Relaxed surfaces of SbTaN2 (R-3m)

Miller indices refer to the conventional cell with roughly a = 3.2 Å, c = 20.0 Å. A slab's termination, or an adsorbate's site, needn't be the most stable one. Unless it was free, the lattice is the bulk crystal's, which may come from another functional.

A (0001) slab with H added as an adsorbate (HN16Sb8Ta8), relaxed in RPBE with the first 16 atoms held:
33
Lattice="6.3874 0 0 -3.1937 5.5317 0 0 0 26.3026" pbc="T T F"
Sb 0 0 6.288
Sb 3.194 0 6.288
Sb -1.597 2.766 6.288
Sb 1.597 2.766 6.288
N 0 0 8.503
N 3.194 0 8.503
N -1.597 2.766 8.503
N 1.597 2.766 8.503
Ta 1.597 0.922 9.643
Ta 4.791 0.922 9.643
Ta 0 3.688 9.643
Ta 3.194 3.688 9.643
N 0 1.844 10.717
N 3.194 1.844 10.717
N -1.597 4.61 10.717
N 1.597 4.61 10.717
Sb 1.599 4.611 13.106
Sb 3.187 1.84 13.349
Sb 0.013 1.839 13.351
Sb -1.594 4.623 13.351
N 0.039 1.827 15.519
N 3.166 1.828 15.518
N 1.603 4.613 15.517
N -1.592 4.652 15.519
Ta 1.605 2.829 16.646
Ta 0.058 5.507 16.646
Ta 3.154 5.509 16.655
Ta -1.588 2.771 16.786
N 4.797 0.927 17.612
N 0.006 3.691 17.611
N 3.201 3.691 17.612
N 1.602 0.925 17.723
H 1.603 0.925 18.747
